Relaxed structures from a DFT study of interstitial O at the coincidence interface of Al-terminated θ-CuAl2(001) with two sheets of graphene

They can include metastable forms and reference structures, such as a clean host or a free molecule. Learned potentials proposed many of the starting structures, and made any amorphous part.

A slab (Al60C80Cu30O), relaxed in r2SCAN+rVV10 with the first 58 atoms held:
171
Lattice="5.9905 5.9905 0 -11.981 5.9905 0 0 0 29.23" pbc="T T F"
C -1.664 1.918 9.841
C -3.055 2.309 9.832
C 0.729 2.502 9.838
C -0.66 2.914 9.816
C -5.859 3.106 9.823
C -1.061 4.307 9.814
C -2.451 4.716 9.832
C -7.655 4.902 9.823
C 1.332 4.911 9.85
C -9.041 5.315 9.835
C -0.06 5.302 9.836
C -5.254 5.507 9.826
C 3.722 5.499 9.838
C 2.335 5.91 9.822
C -11.84 6.102 9.85
C -2.864 6.102 9.829
C -4.254 6.506 9.815
C -9.45 6.704 9.817
C -10.842 7.105 9.822
C 1.934 7.302 9.817
C -8.452 7.706 9.832
C 0.545 7.71 9.835
C -4.659 7.897 9.829
C -6.044 8.309 9.832
C -2.257 8.504 9.838
C -8.843 9.097 9.841
C -1.26 9.5 9.814
C -6.454 9.7 9.814
C -7.846 10.1 9.816
C -5.459 10.701 9.836
C 1.737 3.51 9.893
C -3.456 3.708 9.882
C -4.858 4.113 9.86
C -6.648 5.902 9.86
C 4.729 6.506 9.893
C -0.46 6.701 9.895
C -1.862 7.109 9.878
C -7.053 7.305 9.882
C -3.652 8.898 9.878
C -4.059 10.301 9.895
Cu -1.098 0.675 12.141
Cu 1.895 3.673 12.141
Cu -3.961 3.789 12.129
Cu -6.971 6.799 12.129
Cu -0.973 6.787 12.128
Cu -3.974 9.788 12.128
Al -3.086 1.701 13.387
Al -0.11 2.755 13.391
Al -7.935 4.728 13.38
Al -1.942 4.727 13.384
Al 3.975 4.66 13.391
Al -10.982 5.792 13.383
Al -4.933 5.828 13.38
Al 1.022 5.769 13.383
Al -9.06 7.675 13.387
Al -3.03 7.73 13.375
Al -6.034 8.819 13.384
Al -0.043 8.815 13.38
C -0.172 1.491 6.483
C -2.972 2.286 6.483
C -4.365 2.689 6.483
C -0.576 2.885 6.482
C -1.969 3.288 6.482
C 1.821 3.484 6.484
C 0.427 3.887 6.484
C -4.769 4.083 6.484
C -6.162 4.486 6.483
C 2.824 4.486 6.483
C -2.373 4.682 6.483
C -3.766 5.085 6.483
C -8.962 5.281 6.483
C 0.024 5.281 6.484
C -10.355 5.684 6.482
C -1.37 5.684 6.484
C -6.566 5.88 6.483
C 2.42 5.88 6.482
C -7.959 6.283 6.483
C 1.026 6.283 6.482
C -4.17 6.479 6.483
C 4.816 6.479 6.484
C -5.563 6.882 6.483
C 3.422 6.882 6.483
C -10.759 7.078 6.482
C -1.774 7.078 6.485
C -3.167 7.481 6.485
C -8.363 7.677 6.483
C 0.623 7.677 6.483
C -9.757 8.08 6.483
C -0.771 8.081 6.484
C -5.967 8.276 6.483
C -7.36 8.68 6.482
C -3.571 8.875 6.485
C -4.964 9.279 6.484
C -1.175 9.474 6.483
C -2.568 9.878 6.483
C -7.764 10.073 6.482
C -5.368 10.672 6.484
C -6.761 11.076 6.483
Cu -1.039 0.729 14.523
Cu 1.948 3.732 14.524
Cu -3.996 3.765 14.496
Cu -6.996 6.765 14.493
Cu -1.004 6.762 14.508
Cu -3.998 9.756 14.508
Al 1.015 1.695 15.726
Al -1.961 2.788 15.705
Al -6.051 4.712 15.683
Al -0.077 4.702 15.722
Al -9.051 5.806 15.706
Al -3.052 5.814 15.706
Al 2.913 5.782 15.725
Al -4.949 7.707 15.705
Al 1.036 7.699 15.708
Al -7.973 8.796 15.702
Al -1.953 8.804 15.717
Al -6.064 10.684 15.72
Cu -1.025 0.746 16.93
Cu 1.965 3.746 16.932
Cu -4.002 3.755 16.884
Cu -7.004 6.758 16.882
Cu -1.01 6.752 16.914
Cu -4.008 9.75 16.914
Al -3.046 1.711 18.085
Al -0.057 2.77 18.125
Al -7.967 4.71 18.078
Al -1.962 4.719 18.08
Al 3.99 4.717 18.123
Al -10.979 5.77 18.114
Al -4.972 5.791 18.054
Al 1.001 5.776 18.111
Al -9.052 7.713 18.081
Al -3.031 7.727 18.105
Al -6.042 8.798 18.076
Al -0.059 8.785 18.078
Cu -1.019 0.742 19.34
Cu -4.003 3.751 19.256
Cu 1.961 3.752 19.34
Cu -7.013 6.759 19.254
Cu -1.027 6.757 19.329
Cu -4.005 9.733 19.33
Al -6.074 4.691 20.393
Al -9.072 5.808 20.413
Al -3.084 5.791 20.421
Al -4.971 7.676 20.418
Al 1.039 7.681 20.415
Al 1.015 1.716 20.52
Al -1.956 2.808 20.454
Al -0.086 4.725 20.507
Al 2.936 5.786 20.521
Al -7.952 8.802 20.455
Al -1.968 8.791 20.533
Al -6.04 10.678 20.504
Cu -4.034 3.744 21.658
Cu -7.018 6.729 21.657
Cu -1.006 0.746 21.805
Cu 1.967 3.763 21.806
Cu -1.083 6.776 21.815
Cu -3.984 9.679 21.812
Al -3.082 1.737 22.719
Al -0.172 2.894 22.716
Al 4.115 4.601 22.719
Al -2.055 4.7 22.737
Al -8.012 4.783 22.723
Al -10.861 5.82 22.721
Al 1.055 5.887 22.721
Al -3.388 7.381 22.672
Al -9.027 7.683 22.721
Al -6.06 8.707 22.737
Al 0.007 8.743 22.719
Al -5.292 5.467 22.925
O -6.567 4.196 23.672

A slab (Al60C80Cu30), relaxed in r2SCAN+rVV10 with the first 58 atoms held:
170
Lattice="5.9905 5.9905 0 -11.981 5.9905 0 0 0 29.23" pbc="T T F"
C -1.664 1.918 9.841
C -3.055 2.309 9.832
C 0.729 2.502 9.838
C -0.66 2.914 9.816
C -5.859 3.106 9.823
C -1.061 4.307 9.814
C -2.451 4.716 9.832
C -7.655 4.902 9.823
C 1.332 4.911 9.85
C -9.041 5.315 9.835
C -0.06 5.302 9.836
C -5.254 5.507 9.826
C 3.722 5.499 9.838
C 2.335 5.91 9.822
C -11.84 6.102 9.85
C -2.864 6.102 9.829
C -4.254 6.506 9.815
C -9.45 6.704 9.817
C -10.842 7.105 9.822
C 1.934 7.302 9.817
C -8.452 7.706 9.832
C 0.545 7.71 9.835
C -4.659 7.897 9.829
C -6.044 8.309 9.832
C -2.257 8.504 9.838
C -8.843 9.097 9.841
C -1.26 9.5 9.814
C -6.454 9.7 9.814
C -7.846 10.1 9.816
C -5.459 10.701 9.836
C 1.737 3.51 9.893
C -3.456 3.708 9.882
C -4.858 4.113 9.86
C -6.648 5.902 9.86
C 4.729 6.506 9.893
C -0.46 6.701 9.895
C -1.862 7.109 9.878
C -7.053 7.305 9.882
C -3.652 8.898 9.878
C -4.059 10.301 9.895
Cu -1.098 0.675 12.141
Cu 1.895 3.673 12.141
Cu -3.961 3.789 12.129
Cu -6.971 6.799 12.129
Cu -0.973 6.787 12.128
Cu -3.974 9.788 12.128
Al -3.086 1.701 13.387
Al -0.11 2.755 13.391
Al -7.935 4.728 13.38
Al -1.942 4.727 13.384
Al 3.975 4.66 13.391
Al -10.982 5.792 13.383
Al -4.933 5.828 13.38
Al 1.022 5.769 13.383
Al -9.06 7.675 13.387
Al -3.03 7.73 13.375
Al -6.034 8.819 13.384
Al -0.043 8.815 13.38
C 1.089 1.225 6.481
C -0.304 1.628 6.482
C 2.092 2.227 6.482
C -3.104 2.423 6.482
C -4.497 2.826 6.482
C -0.708 3.022 6.481
C -2.101 3.425 6.481
C 1.688 3.621 6.484
C 0.295 4.024 6.482
C -4.901 4.22 6.483
C 4.084 4.22 6.482
C -6.295 4.623 6.482
C 2.691 4.623 6.482
C -2.505 4.819 6.482
C -3.898 5.223 6.482
C 5.087 5.222 6.483
C -9.095 5.418 6.482
C -0.109 5.418 6.483
C -10.488 5.822 6.481
C -1.502 5.822 6.483
C -6.698 6.017 6.483
C 2.287 6.017 6.481
C -8.092 6.42 6.482
C 0.894 6.421 6.482
C -4.302 6.616 6.482
C 4.683 6.616 6.484
C -5.695 7.02 6.482
C 3.29 7.019 6.482
C -1.906 7.215 6.484
C -3.3 7.619 6.483
C -8.495 7.814 6.482
C 0.49 7.814 6.482
C -0.903 8.218 6.482
C -6.099 8.413 6.482
C -7.493 8.817 6.481
C -3.703 9.012 6.484
C -5.096 9.416 6.483
C -1.307 9.611 6.482
C -2.7 10.015 6.483
C -5.5 10.809 6.482
Cu -1.041 0.732 14.518
Cu 1.951 3.73 14.519
Cu -3.998 3.766 14.506
Cu -6.995 6.763 14.504
Cu -1.005 6.763 14.51
Cu -3.997 9.755 14.51
Al 1.016 1.69 15.718
Al -1.967 2.795 15.708
Al -6.048 4.715 15.697
Al -0.078 4.703 15.717
Al -9.046 5.807 15.709
Al -3.055 5.809 15.711
Al 2.909 5.787 15.718
Al -4.951 7.705 15.71
Al 1.036 7.705 15.711
Al -7.963 8.791 15.706
Al -1.953 8.804 15.715
Al -6.062 10.686 15.715
Cu -1.027 0.75 16.915
Cu 1.97 3.744 16.916
Cu -4.007 3.759 16.907
Cu -7.002 6.753 16.905
Cu -1.011 6.753 16.911
Cu -4.007 9.749 16.911
Al -3.047 1.725 18.094
Al -0.057 2.782 18.102
Al -7.97 4.723 18.094
Al -1.979 4.723 18.096
Al 4.002 4.714 18.101
Al -10.972 5.782 18.093
Al -4.976 5.785 18.088
Al 1.012 5.781 18.094
Al -9.034 7.713 18.093
Al -3.041 7.718 18.09
Al -6.037 8.78 18.094
Al -0.048 8.781 18.095
Cu -1.017 0.755 19.311
Cu -4.01 3.755 19.304
Cu 1.975 3.753 19.312
Cu -7.006 6.751 19.303
Cu -1.016 6.751 19.308
Cu -4.01 9.745 19.308
Al 1.031 1.706 20.479
Al -1.96 2.805 20.472
Al -6.063 4.702 20.466
Al -0.073 4.704 20.477
Al -9.054 5.803 20.472
Al -3.065 5.802 20.473
Al 2.926 5.802 20.479
Al -4.958 7.695 20.472
Al 1.032 7.697 20.474
Al -7.952 8.797 20.471
Al -1.961 8.797 20.475
Al -6.06 10.691 20.476
Cu -4.012 3.753 21.748
Cu -7.008 6.749 21.749
Cu -1.013 0.758 21.76
Cu 1.979 3.757 21.758
Cu -1.018 6.751 21.757
Cu -4.01 9.743 21.753
Al -3.088 1.687 22.72
Al -0.099 2.836 22.72
Al -7.928 4.679 22.719
Al -1.941 4.677 22.72
Al 4.059 4.67 22.72
Al -10.912 5.828 22.717
Al -4.939 5.817 22.718
Al 1.063 5.834 22.717
Al -9.079 7.677 22.72
Al -3.103 7.663 22.713
Al -6.081 8.816 22.721
Al -0.097 8.827 22.718

A slab (Al60C80Cu30O), relaxed in r2SCAN+rVV10 with the first 58 atoms held:
171
Lattice="5.9905 5.9905 0 -11.981 5.9905 0 0 0 29.23" pbc="T T F"
C -1.664 1.918 9.841
C -3.055 2.309 9.832
C 0.729 2.502 9.838
C -0.66 2.914 9.816
C -5.859 3.106 9.823
C -1.061 4.307 9.814
C -2.451 4.716 9.832
C -7.655 4.902 9.823
C 1.332 4.911 9.85
C -9.041 5.315 9.835
C -0.06 5.302 9.836
C -5.254 5.507 9.826
C 3.722 5.499 9.838
C 2.335 5.91 9.822
C -11.84 6.102 9.85
C -2.864 6.102 9.829
C -4.254 6.506 9.815
C -9.45 6.704 9.817
C -10.842 7.105 9.822
C 1.934 7.302 9.817
C -8.452 7.706 9.832
C 0.545 7.71 9.835
C -4.659 7.897 9.829
C -6.044 8.309 9.832
C -2.257 8.504 9.838
C -8.843 9.097 9.841
C -1.26 9.5 9.814
C -6.454 9.7 9.814
C -7.846 10.1 9.816
C -5.459 10.701 9.836
C 1.737 3.51 9.893
C -3.456 3.708 9.882
C -4.858 4.113 9.86
C -6.648 5.902 9.86
C 4.729 6.506 9.893
C -0.46 6.701 9.895
C -1.862 7.109 9.878
C -7.053 7.305 9.882
C -3.652 8.898 9.878
C -4.059 10.301 9.895
Cu -1.098 0.675 12.141
Cu 1.895 3.673 12.141
Cu -3.961 3.789 12.129
Cu -6.971 6.799 12.129
Cu -0.973 6.787 12.128
Cu -3.974 9.788 12.128
Al -3.086 1.701 13.387
Al -0.11 2.755 13.391
Al -7.935 4.728 13.38
Al -1.942 4.727 13.384
Al 3.975 4.66 13.391
Al -10.982 5.792 13.383
Al -4.933 5.828 13.38
Al 1.022 5.769 13.383
Al -9.06 7.675 13.387
Al -3.03 7.73 13.375
Al -6.034 8.819 13.384
Al -0.043 8.815 13.38
C -1.197 0.642 6.489
C 1.199 1.242 6.487
C -0.195 1.645 6.487
C 2.201 2.244 6.488
C -2.994 2.44 6.488
C -4.388 2.843 6.488
C -0.598 3.039 6.487
C -1.992 3.442 6.487
C -7.188 3.638 6.487
C 1.798 3.638 6.489
C 0.404 4.041 6.488
C -4.792 4.237 6.488
C 4.194 4.237 6.487
C -6.185 4.64 6.488
C 2.801 4.64 6.488
C -2.395 4.836 6.488
C -3.789 5.239 6.487
C 5.197 5.239 6.488
C -8.985 5.435 6.487
C 0.001 5.435 6.488
C -10.378 5.838 6.486
C -1.393 5.838 6.489
C -6.589 6.034 6.488
C 2.397 6.034 6.487
C -7.982 6.437 6.487
C 1.003 6.437 6.487
C -4.193 6.633 6.487
C -5.586 7.036 6.487
C 3.4 7.036 6.488
C -1.796 7.232 6.49
C -3.19 7.635 6.489
C -8.386 7.831 6.487
C 0.6 7.831 6.487
C -0.794 8.235 6.488
C -5.99 8.43 6.487
C -7.383 8.834 6.486
C -3.594 9.029 6.489
C -4.987 9.433 6.488
C -2.591 10.032 6.488
C -5.391 10.826 6.488
Cu -1.042 0.732 14.504
Cu 1.95 3.729 14.505
Cu -4 3.769 14.509
Cu -6.993 6.759 14.506
Cu -1.009 6.764 14.513
Cu -3.994 9.754 14.513
Al 1.024 1.681 15.698
Al -1.974 2.804 15.705
Al -6.046 4.716 15.704
Al -0.085 4.709 15.714
Al -9.037 5.797 15.717
Al -3.06 5.814 15.718
Al 2.898 5.799 15.7
Al -4.954 7.707 15.71
Al 1.022 7.718 15.722
Al -7.957 8.786 15.697
Al -1.955 8.801 15.726
Al -6.058 10.681 15.708
Cu -1.028 0.755 16.885
Cu 1.966 3.745 16.885
Cu -4.015 3.768 16.922
Cu -6.995 6.746 16.916
Cu -1.022 6.759 16.927
Cu -4.001 9.741 16.922
Al -3.064 1.727 18.079
Al -0.075 2.802 18.051
Al -7.972 4.723 18.123
Al -2.004 4.745 18.122
Al 4.007 4.709 18.055
Al -10.964 5.779 18.07
Al -4.979 5.791 18.113
Al 1.011 5.798 18.081
Al -9.031 7.707 18.065
Al -3.049 7.718 18.119
Al -6.027 8.77 18.111
Al -0.05 8.783 18.124
Cu -1.016 0.764 19.257
Cu 1.966 3.749 19.257
Cu -4.026 3.759 19.336
Cu -7.01 6.76 19.325
Cu -1.02 6.765 19.341
Cu -4.02 9.747 19.331
Al 1.038 1.698 20.414
Al -1.959 2.816 20.414
Al -0.083 4.703 20.421
Al 2.928 5.8 20.406
Al -7.972 8.819 20.42
Al -6.082 10.709 20.425
Al -6.077 4.723 20.501
Al -9.057 5.801 20.479
Al -3.072 5.809 20.51
Al 1.05 7.68 20.499
Al -1.988 8.808 20.51
Al -4.988 7.725 20.558
Cu -1.014 0.769 21.667
Cu 1.97 3.76 21.668
Cu -4.02 3.727 21.806
Cu -7.021 6.811 21.794
Cu -0.992 6.758 21.814
Cu -4.077 9.752 21.8
Al -2.968 1.752 22.719
Al -0.046 2.787 22.688
Al -1.901 4.637 22.714
Al 1.006 5.729 22.71
Al -10.958 5.858 22.701
Al -9.114 7.716 22.701
Al -3.108 7.67 22.748
Al -0.175 8.903 22.715
Al -6.375 9.106 22.674
Al -8 4.745 22.762
Al -4.946 5.824 22.751
Al 3.712 5.025 22.929
O 2.44 6.305 23.677

A slab (Al60C80Cu30), relaxed in r2SCAN+rVV10 with the first 58 atoms held:
170
Lattice="5.9905 5.9905 0 -11.981 5.9905 0 0 0 29.23" pbc="T T F"
C -1.664 1.918 9.841
C -3.055 2.309 9.832
C 0.729 2.502 9.838
C -0.66 2.914 9.816
C -5.859 3.106 9.823
C -1.061 4.307 9.814
C -2.451 4.716 9.832
C -7.655 4.902 9.823
C 1.332 4.911 9.85
C -9.041 5.315 9.835
C -0.06 5.302 9.836
C -5.254 5.507 9.826
C 3.722 5.499 9.838
C 2.335 5.91 9.822
C -11.84 6.102 9.85
C -2.864 6.102 9.829
C -4.254 6.506 9.815
C -9.45 6.704 9.817
C -10.842 7.105 9.822
C 1.934 7.302 9.817
C -8.452 7.706 9.832
C 0.545 7.71 9.835
C -4.659 7.897 9.829
C -6.044 8.309 9.832
C -2.257 8.504 9.838
C -8.843 9.097 9.841
C -1.26 9.5 9.814
C -6.454 9.7 9.814
C -7.846 10.1 9.816
C -5.459 10.701 9.836
C 1.737 3.51 9.893
C -3.456 3.708 9.882
C -4.858 4.113 9.86
C -6.648 5.902 9.86
C 4.729 6.506 9.893
C -0.46 6.701 9.895
C -1.862 7.109 9.878
C -7.053 7.305 9.882
C -3.652 8.898 9.878
C -4.059 10.301 9.895
Cu -1.098 0.675 12.141
Cu 1.895 3.673 12.141
Cu -3.961 3.789 12.129
Cu -6.971 6.799 12.129
Cu -0.973 6.787 12.128
Cu -3.974 9.788 12.128
Al -3.086 1.701 13.387
Al -0.11 2.755 13.391
Al -7.935 4.728 13.38
Al -1.942 4.727 13.384
Al 3.975 4.66 13.391
Al -10.982 5.792 13.383
Al -4.933 5.828 13.38
Al 1.022 5.769 13.383
Al -9.06 7.675 13.387
Al -3.03 7.73 13.375
Al -6.034 8.819 13.384
Al -0.043 8.815 13.38
C -1.149 0.594 6.487
C -0.146 1.597 6.486
C -2.946 2.391 6.486
C -4.339 2.795 6.486
C -0.55 2.99 6.485
C -1.943 3.394 6.485
C -7.139 3.589 6.485
C 1.847 3.589 6.487
C 0.453 3.993 6.487
C -4.743 4.188 6.487
C -6.136 4.592 6.486
C 2.85 4.592 6.486
C -2.347 4.787 6.486
C -3.74 5.191 6.486
C -8.936 5.386 6.485
C 0.05 5.387 6.487
C -10.329 5.79 6.485
C -1.344 5.79 6.487
C -6.54 5.986 6.486
C 2.446 5.986 6.485
C -7.933 6.389 6.486
C 1.052 6.389 6.485
C -4.144 6.585 6.486
C -5.537 6.988 6.486
C 3.448 6.988 6.486
C -10.733 7.184 6.485
C -1.748 7.184 6.488
C -3.141 7.587 6.488
C -8.337 7.783 6.486
C 0.648 7.783 6.486
C -9.731 8.186 6.486
C -0.745 8.186 6.486
C -5.941 8.382 6.486
C -7.334 8.785 6.485
C -3.545 8.981 6.488
C -4.938 9.384 6.487
C -2.542 9.983 6.486
C -7.738 10.179 6.485
C -5.342 10.778 6.487
C -6.735 11.181 6.487
Cu -1.041 0.731 14.518
Cu 1.951 3.73 14.519
Cu -3.998 3.766 14.506
Cu -6.995 6.763 14.504
Cu -1.005 6.763 14.51
Cu -3.997 9.755 14.51
Al 1.016 1.689 15.718
Al -1.968 2.795 15.708
Al -6.048 4.715 15.697
Al -0.078 4.703 15.717
Al -9.046 5.806 15.709
Al -3.054 5.809 15.711
Al 2.909 5.786 15.718
Al -4.951 7.705 15.709
Al 1.036 7.705 15.711
Al -7.963 8.791 15.706
Al -1.953 8.804 15.715
Al -6.062 10.686 15.715
Cu -1.028 0.75 16.915
Cu 1.969 3.743 16.916
Cu -4.007 3.759 16.908
Cu -7.002 6.753 16.905
Cu -1.011 6.753 16.911
Cu -4.007 9.749 16.911
Al -3.048 1.724 18.093
Al -0.058 2.782 18.102
Al -7.97 4.723 18.094
Al -1.979 4.722 18.096
Al 4.002 4.713 18.101
Al -10.972 5.782 18.093
Al -4.976 5.785 18.088
Al 1.012 5.781 18.095
Al -9.035 7.712 18.092
Al -3.041 7.717 18.09
Al -6.037 8.78 18.094
Al -0.048 8.781 18.096
Cu -1.018 0.754 19.311
Cu -4.01 3.755 19.304
Cu 1.975 3.751 19.312
Cu -7.006 6.75 19.303
Cu -1.016 6.751 19.309
Cu -4.009 9.744 19.308
Al 1.03 1.704 20.479
Al -1.96 2.804 20.472
Al -6.062 4.701 20.466
Al -0.074 4.703 20.477
Al -9.054 5.803 20.472
Al -3.064 5.801 20.474
Al 2.925 5.8 20.479
Al -4.958 7.694 20.471
Al 1.032 7.696 20.474
Al -7.952 8.796 20.471
Al -1.96 8.796 20.476
Al -6.061 10.69 20.475
Cu -4.012 3.752 21.749
Cu -7.008 6.748 21.749
Cu -1.014 0.757 21.76
Cu 1.979 3.755 21.758
Cu -1.018 6.75 21.758
Cu -4.011 9.742 21.753
Al -3.089 1.685 22.72
Al -0.098 2.834 22.721
Al -7.929 4.679 22.72
Al -1.94 4.675 22.719
Al 4.059 4.67 22.721
Al -10.914 5.826 22.717
Al -4.939 5.817 22.719
Al 1.063 5.832 22.718
Al -9.079 7.674 22.719
Al -3.103 7.663 22.713
Al -6.082 8.815 22.721
Al -0.097 8.826 22.718

A slab (Al60C80Cu30O), relaxed in r2SCAN+rVV10 with the first 58 atoms held:
171
Lattice="5.9905 5.9905 0 -11.981 5.9905 0 0 0 29.23" pbc="T T F"
C -1.664 1.918 9.841
C -3.055 2.309 9.832
C 0.729 2.502 9.838
C -0.66 2.914 9.816
C -5.859 3.106 9.823
C -1.061 4.307 9.814
C -2.451 4.716 9.832
C -7.655 4.902 9.823
C 1.332 4.911 9.85
C -9.041 5.315 9.835
C -0.06 5.302 9.836
C -5.254 5.507 9.826
C 3.722 5.499 9.838
C 2.335 5.91 9.822
C -11.84 6.102 9.85
C -2.864 6.102 9.829
C -4.254 6.506 9.815
C -9.45 6.704 9.817
C -10.842 7.105 9.822
C 1.934 7.302 9.817
C -8.452 7.706 9.832
C 0.545 7.71 9.835
C -4.659 7.897 9.829
C -6.044 8.309 9.832
C -2.257 8.504 9.838
C -8.843 9.097 9.841
C -1.26 9.5 9.814
C -6.454 9.7 9.814
C -7.846 10.1 9.816
C -5.459 10.701 9.836
C 1.737 3.51 9.893
C -3.456 3.708 9.882
C -4.858 4.113 9.86
C -6.648 5.902 9.86
C 4.729 6.506 9.893
C -0.46 6.701 9.895
C -1.862 7.109 9.878
C -7.053 7.305 9.882
C -3.652 8.898 9.878
C -4.059 10.301 9.895
Cu -1.098 0.675 12.141
Cu 1.895 3.673 12.141
Cu -3.961 3.789 12.129
Cu -6.971 6.799 12.129
Cu -0.973 6.787 12.128
Cu -3.974 9.788 12.128
Al -3.086 1.701 13.387
Al -0.11 2.755 13.391
Al -7.935 4.728 13.38
Al -1.942 4.727 13.384
Al 3.975 4.66 13.391
Al -10.982 5.792 13.383
Al -4.933 5.828 13.38
Al 1.022 5.769 13.383
Al -9.06 7.675 13.387
Al -3.03 7.73 13.375
Al -6.034 8.819 13.384
Al -0.043 8.815 13.38
O -7.092 9.016 4.978
C -7.619 8.49 6.225
C -6.564 9.544 6.224
C -9.034 8.927 6.45
C -7.001 10.959 6.449
C -0.415 1.34 6.541
C -1.803 1.735 6.519
C 0.585 2.34 6.539
C -4.598 2.523 6.507
C -2.205 3.13 6.516
C -3.595 3.53 6.509
C 0.19 3.729 6.518
C -1.205 4.131 6.515
C -6.39 4.318 6.518
C 2.579 4.32 6.457
C -7.778 4.713 6.539
C 1.193 4.729 6.496
C -3.995 4.918 6.5
C -5.389 5.321 6.495
C 3.596 5.337 6.456
C -10.58 5.529 6.523
C -1.605 5.521 6.508
C -2.993 5.92 6.499
C -8.183 6.104 6.521
C 0.79 6.124 6.5
C -9.594 6.515 6.521
C -0.598 6.523 6.51
C -5.798 6.707 6.457
C 3.187 6.722 6.494
C -7.182 7.075 6.45
C 1.792 7.125 6.498
C -3.396 7.315 6.495
C -4.782 7.724 6.456
C -10.005 7.926 6.52
C -0.998 7.913 6.518
C -2.392 8.315 6.52
C 0.003 8.914 6.516
C -5.15 9.108 6.45
C -2.788 9.703 6.542
C -4.179 10.108 6.523
C -6.001 11.93 6.521
Cu -1.041 0.731 14.517
Cu 1.951 3.73 14.519
Cu -3.998 3.766 14.506
Cu -6.995 6.763 14.504
Cu -1.005 6.763 14.51
Cu -3.997 9.755 14.51
Al 1.016 1.69 15.718
Al -1.968 2.795 15.708
Al -6.048 4.715 15.696
Al -0.078 4.703 15.717
Al -9.046 5.807 15.709
Al -3.055 5.809 15.711
Al 2.909 5.786 15.718
Al -4.951 7.705 15.709
Al 1.036 7.705 15.711
Al -7.963 8.791 15.706
Al -1.953 8.804 15.715
Al -6.062 10.686 15.715
Cu -1.028 0.75 16.915
Cu 1.969 3.743 16.916
Cu -4.008 3.759 16.908
Cu -7.002 6.753 16.905
Cu -1.011 6.753 16.911
Cu -4.007 9.749 16.911
Al -3.048 1.724 18.093
Al -0.058 2.782 18.102
Al -7.97 4.723 18.094
Al -1.979 4.722 18.096
Al 4.002 4.714 18.101
Al -10.973 5.782 18.094
Al -4.976 5.785 18.088
Al 1.012 5.781 18.094
Al -9.035 7.712 18.092
Al -3.042 7.717 18.09
Al -6.038 8.78 18.094
Al -0.048 8.781 18.095
Cu -1.018 0.754 19.312
Cu -4.01 3.755 19.304
Cu 1.975 3.752 19.312
Cu -7.006 6.751 19.303
Cu -1.016 6.751 19.308
Cu -4.01 9.745 19.308
Al 1.03 1.705 20.479
Al -1.961 2.805 20.473
Al -6.063 4.702 20.467
Al -0.074 4.703 20.476
Al -9.054 5.803 20.472
Al -3.065 5.802 20.474
Al 2.925 5.801 20.479
Al -4.958 7.695 20.471
Al 1.032 7.697 20.474
Al -7.952 8.796 20.471
Al -1.961 8.797 20.475
Al -6.061 10.69 20.476
Cu -4.012 3.753 21.749
Cu -7.008 6.749 21.749
Cu -1.014 0.757 21.76
Cu 1.978 3.755 21.757
Cu -1.018 6.75 21.757
Cu -4.011 9.743 21.753
Al -3.091 1.684 22.719
Al -0.098 2.835 22.721
Al -7.929 4.68 22.72
Al -1.94 4.676 22.719
Al 4.058 4.67 22.72
Al -10.912 5.828 22.717
Al -4.939 5.818 22.718
Al 1.061 5.831 22.718
Al -9.078 7.676 22.72
Al -3.103 7.664 22.714
Al -6.083 8.816 22.721
Al -0.098 8.827 22.718
